Relaxed surfaces of PAs3B4 (I-42m)

Miller indices refer to the conventional cell with roughly a = 4.7 Å, c = 9.4 Å. A slab's termination, or an adsorbate's site, needn't be the most stable one. Unless it was free, the lattice is the bulk crystal's, which may come from another functional.

A (110) slab (12 As, 16 B and 4 P atoms), relaxed in r2SCAN with the first 16 atoms held:
32
Lattice="5.7805 0 0 -1.9248 5.4506 0 0 0 25.6265" pbc="T T F"
As 2.89 0 10.341
B 2.867 2.061 10.278
As -0.962 2.725 10.341
B -0.986 4.786 10.404
P 0 0 12.01
B -0.011 1.976 12.01
As 1.928 2.725 12.01
B 1.989 4.803 12.01
B -0.986 4.786 13.616
As 2.89 0 13.679
B 2.867 2.061 13.742
As -0.962 2.725 13.679
As 0 0 15.348
B 0.061 2.078 15.348
P 1.928 2.725 15.348
B 1.916 4.701 15.348
As -0.912 2.674 6.817
As 1.03 5.42 6.817
B 3.076 1.913 7.416
B -0.73 4.605 7.356
As 5.762 0.013 8.679
B 0.053 2.074 8.653
P 1.901 2.745 8.665
B 1.917 4.71 8.653
As 2.862 0.016 17.03
B 2.862 2.065 16.957
As 4.793 2.746 17.03
B -0.982 4.784 17.079
B 0.212 1.84 18.335
B 2.192 4.638 18.335
P -1.885 5.422 18.764
As 2.014 2.664 18.854

A (102) slab (21 As, 28 B and 7 P atoms), relaxed in r2SCAN:
56
Lattice="4.721 0 0 0 13.3503 0 0 0 23.997" pbc="T T F"
As 2.389 1.639 6.831
As 2.421 5.035 6.78
As 2.39 11.687 6.803
P 2.364 8.339 6.917
B 1.422 3.362 7.328
B 1.421 6.716 7.34
B 1.451 9.964 7.357
B 1.347 13.332 7.402
As 4.655 3.337 8.649
B 3.463 8.358 8.609
As 4.65 10.025 8.646
B 3.521 11.737 8.634
B 3.546 1.608 8.652
B 3.441 4.996 8.687
As 4.642 6.669 8.656
P 4.647 13.343 8.672
B 1.096 0.009 10.295
As 2.319 1.669 10.319
B 1.176 3.385 10.33
P 2.307 5.002 10.311
B 1.184 6.623 10.343
As 2.318 8.346 10.328
As 2.314 11.68 10.322
B 1.093 10.005 10.389
B 3.444 5.014 11.939
As 4.668 -0.001 12.006
As 4.668 3.336 11.998
As 4.668 6.673 11.991
B 3.532 8.395 11.993
P 4.666 10.011 11.998
B 3.532 11.628 12.004
B 3.444 1.659 12.058
B 1.093 10.018 13.608
B 1.184 0.049 13.654
P 2.307 1.671 13.686
B 1.176 3.288 13.667
As 2.319 5.004 13.678
B 1.096 6.664 13.702
As 2.314 8.342 13.675
As 2.318 11.677 13.669
As 4.642 0.003 15.341
B 3.441 1.676 15.31
As 4.655 3.336 15.348
B 3.546 5.064 15.345
P 4.647 6.68 15.325
B 3.521 8.286 15.363
As 4.65 9.998 15.351
B 3.463 11.665 15.388
B 1.347 6.691 16.595
B 1.451 10.058 16.64
B 1.422 3.31 16.669
B 1.421 13.306 16.657
P 2.364 11.684 17.08
As 2.421 1.637 17.217
As 2.389 5.033 17.166
As 2.39 8.336 17.194

A (211) slab (15 As, 20 B and 5 P atoms), relaxed in r2SCAN with the first 16 atoms held:
40
Lattice="5.7805 0 0 -0.0031 8.8311 0 0 0 23.9114" pbc="T T F"
As 4.815 4.415 10.031
B 2.864 5.054 10.224
P 3.853 1.261 10.546
B 1.986 1.86 10.79
As 2.887 6.938 11.061
B 0.936 7.53 11.37
As 1.925 3.784 11.576
B 5.766 4.478 11.859
As 0.962 0.63 12.091
B 4.792 1.269 12.284
P 5.777 6.307 12.606
B 3.911 6.907 12.851
As 4.815 3.153 13.121
B 2.864 3.745 13.43
As 3.853 -0.001 13.636
B 1.913 0.693 13.919
As 4.665 5.272 6.903
As 3.947 2.847 7.312
B 3.06 6.2 7.625
As 3.007 8.236 7.749
B 2.16 3.239 8.054
P 1.817 5.058 8.477
B 1.234 8.752 8.503
B 5.754 5.626 8.695
As 0.964 1.872 8.941
B 4.773 2.496 9.278
As 5.747 7.543 9.478
B 3.833 8.279 9.774
As 2.852 5.66 14.171
B 0.917 6.322 14.376
P 1.857 2.529 14.674
B 5.754 3.169 14.959
As 0.957 8.21 15.193
B 4.851 0.016 15.497
B 4.049 6.037 15.744
As 0.062 5.082 15.873
B 2.883 1.662 16.077
As 4.83 1.912 16.357
B 2.463 8.827 16.361
P 3.903 7.666 16.766

A (116) slab (24 As, 32 B and 8 P atoms), relaxed in r2SCAN with the first 26 atoms held:
64
Lattice="6.6765 0 0 0 11.0709 0 0 0 24.2231" pbc="T T F"
B 0 5.967 10.142
B 3.338 6.08 10.088
B 1.732 0.513 10.168
B 4.945 0.513 10.168
As 0 1.003 11.209
P 3.338 1.003 11.209
As 1.669 6.539 11.209
As 5.007 6.539 11.209
B 0 3.06 11.511
B 3.338 2.947 11.565
B 1.606 8.564 11.591
B 5.07 8.564 11.591
As 1.669 3.519 12.632
As 5.007 3.519 12.632
P 0 9.054 12.632
As 3.338 9.054 12.632
B 3.338 0.04 12.934
B 1.732 5.544 13.014
B 4.945 5.544 13.014
B 0 10.998 12.988
As 1.669 0.499 14.055
As 5.007 0.499 14.055
As 0 6.035 14.055
P 3.338 6.035 14.055
B 3.338 7.978 14.411
B 0 8.092 14.357
As 2.05 4.542 6.809
As 4.63 4.54 6.803
As 3.777 10.015 6.825
P 6.251 10.072 6.92
B 3.399 0.736 7.577
B 6.602 0.687 7.605
B 1.78 6.322 7.617
B 4.901 6.313 7.614
As 1.664 1.478 8.28
As 5.005 1.626 8.329
As 0 7.034 8.292
P 3.343 7.127 8.356
B 6.638 9.109 8.639
B 1.645 3.554 8.677
B 5.025 3.627 8.721
B 3.375 9.039 8.702
P 0.005 4.042 9.725
As 1.666 9.57 9.736
As 3.324 4.026 9.806
As 5.011 9.556 9.816
B 5.037 2.531 14.4
B 1.595 2.519 14.474
P 6.63 3.019 15.461
As 3.323 3.106 15.505
As 5.013 8.529 15.491
As 1.672 8.606 15.524
B 3.341 5.168 15.824
B 6.649 4.932 15.852
B 4.994 10.536 15.889
B 1.732 10.684 15.923
B 5.876 1.784 16.741
B 4.15 1.762 16.773
B 5.82 7.227 16.808
B 0.854 7.257 16.805
P 3.416 0.05 16.884
As 5.011 5.445 17.046
As 1.64 5.459 16.998
As 6.671 11.067 17.053

A (114) slab (18 As, 24 B and 6 P atoms), relaxed in r2SCAN with the first 16 atoms held:
48
Lattice="6.6765 0 0 3.3382 8.1759 0 0 0 24.4896" pbc="T T F"
B 1.732 2.058 10.818
B 4.945 2.058 10.818
As 5.007 8.173 10.794
As 8.346 8.173 10.794
B 6.676 4.8 11.697
P 3.338 2.722 11.757
As 6.676 2.722 11.757
B 3.338 4.697 11.769
As 5.007 5.447 12.72
As 8.346 5.447 12.72
B 4.945 7.508 12.744
B 8.408 7.508 12.744
B 3.338 2.074 13.624
B 6.676 1.971 13.696
P 3.338 8.172 13.684
As 6.676 8.172 13.684
As 4.627 5.433 6.825
As 8.726 5.433 6.823
B 4.889 7.321 7.322
B 8.463 7.319 7.324
As 6.676 8.133 7.839
P 6.676 0.092 7.882
B 3.337 1.941 8.105
B 6.675 1.946 8.082
As 1.66 2.747 8.792
As 5.014 2.747 8.8
B 5.023 4.816 8.847
B 8.328 4.815 8.843
P 6.677 5.433 9.772
B 3.337 7.493 9.812
As 3.335 5.435 9.858
B 6.677 7.388 9.875
B 5.057 4.75 14.627
As 1.662 2.732 14.665
As 5.017 2.666 14.652
B 8.271 4.807 14.724
As 3.348 5.517 15.601
P 6.628 5.487 15.589
B 3.342 7.58 15.565
B 6.679 7.461 15.654
As 1.679 0.07 16.554
B 4.992 1.914 16.662
B 1.745 2.143 16.693
As 8.364 8.04 16.705
B 4.167 4.456 17.097
B 5.88 4.482 17.052
P 3.44 2.781 17.447
As 6.656 2.766 17.639

A (103) slab (24 As, 32 B and 8 P atoms), relaxed in r2SCAN with the first 26 atoms held:
64
Lattice="8.8311 0 0 2.5238 9.0984 0 0 0 24.352" pbc="T T F"
P 1.26 2.1 10.213
P 2.522 6.649 10.213
B 3.089 2.772 10.54
B 4.351 7.321 10.54
As 4.414 1.225 10.867
As 5.675 5.775 10.867
B 6.298 1.973 11.243
B 7.56 6.523 11.243
As 7.567 0.351 11.522
As 8.829 4.9 11.522
B 0.66 1.088 11.8
B 1.922 5.637 11.8
As 3.152 4.025 12.176
As 4.414 8.574 12.176
B 3.822 0.119 12.503
B 5.083 4.668 12.503
P 6.305 3.15 12.831
P 7.567 7.699 12.831
B 8.135 3.822 13.158
B 9.396 8.371 13.158
As 9.459 2.275 13.485
As 10.721 6.825 13.485
B 2.512 3.024 13.861
B 3.774 7.573 13.861
As 3.782 1.401 14.14
As 5.043 5.95 14.14
As 1.683 2.327 6.985
P 4.924 1.033 7.5
P 6.077 5.518 7.554
B 3.57 2.413 7.656
B 4.471 6.594 7.994
As 8.117 0.102 8.062
As 9.664 4.722 8.109
B 7.889 5.984 8.124
B 6.645 1.479 8.24
B 1.109 1.011 8.597
B 2.951 5.691 8.571
As 4.902 8.435 8.815
As 3.837 3.898 8.964
B 6.885 9.08 9.118
B 5.759 4.527 9.233
As 7.01 2.984 9.527
As 8.187 7.491 9.497
B 10.124 8.17 9.842
B 8.951 3.664 9.865
B 5.672 2.205 14.454
B 6.943 6.698 14.459
As 8.111 5.049 14.819
As 6.963 0.566 14.855
B 10.034 5.677 15.098
B 8.926 1.108 15.194
P 2.476 4.28 15.383
P 3.921 8.684 15.519
B 3.253 0.333 15.815
B 4.103 5.296 15.825
B 8.915 8.241 16.135
As 5.402 3.48 16.238
B 7.478 3.689 16.223
B 3.396 6.938 16.328
As 6.959 7.76 16.308
B 1.958 2.957 16.656
As 10.235 6.83 16.838
As 8.84 2.329 16.981
As 3.466 1.844 17.364

A (101) slab (18 As, 24 B and 6 P atoms), relaxed in r2SCAN with the first 20 atoms held:
48
Lattice="5.7805 0 0 -1.9248 8.6188 0 0 0 27.1273" pbc="T T F"
B 1.939 3.06 11.162
B 3.867 7.369 11.162
As 0 2.586 11.743
As 1.928 6.895 11.743
B 2.913 0.038 12.323
B -0.939 4.348 12.323
As 2.89 3.879 12.798
As -0.962 8.188 12.798
B -0.061 1.272 13.353
B 1.867 5.581 13.353
P 3.853 0.862 13.854
P 0 5.172 13.854
B 2.913 2.527 14.355
B -0.939 6.836 14.355
As 0.962 2.155 14.909
As 2.89 6.465 14.909
B 0.011 3.922 15.384
B 1.939 8.232 15.384
As 3.853 3.448 15.965
As 0 7.758 15.965
As 1.953 1.629 7.388
B 3.934 1.437 7.755
B 2.464 8.529 8.295
B 1.16 3.181 8.364
As 0.906 7.28 8.4
As 4.921 3.034 8.473
B 1.794 0.367 9.101
B 3.873 4.507 9.329
P 5.75 -0.001 9.637
P 1.993 4.349 9.615
B 1.051 6.035 10.075
B 4.812 1.642 10.191
As -0.904 5.628 10.642
As 2.838 1.279 10.672
B 0.974 0.878 16.516
B 2.91 5.224 16.58
As 4.805 0.417 16.998
As 0.937 4.764 17.065
B 3.857 2.133 17.552
B -0.093 6.471 17.641
P 2.012 1.737 18.04
P 3.826 6.108 18.068
B 0.771 3.153 18.29
B 2.868 7.723 18.597
B 1.7 0.295 19.241
As 4.925 2.678 19.317
As 0.925 7.268 19.308
As 5.686 0.346 20.101
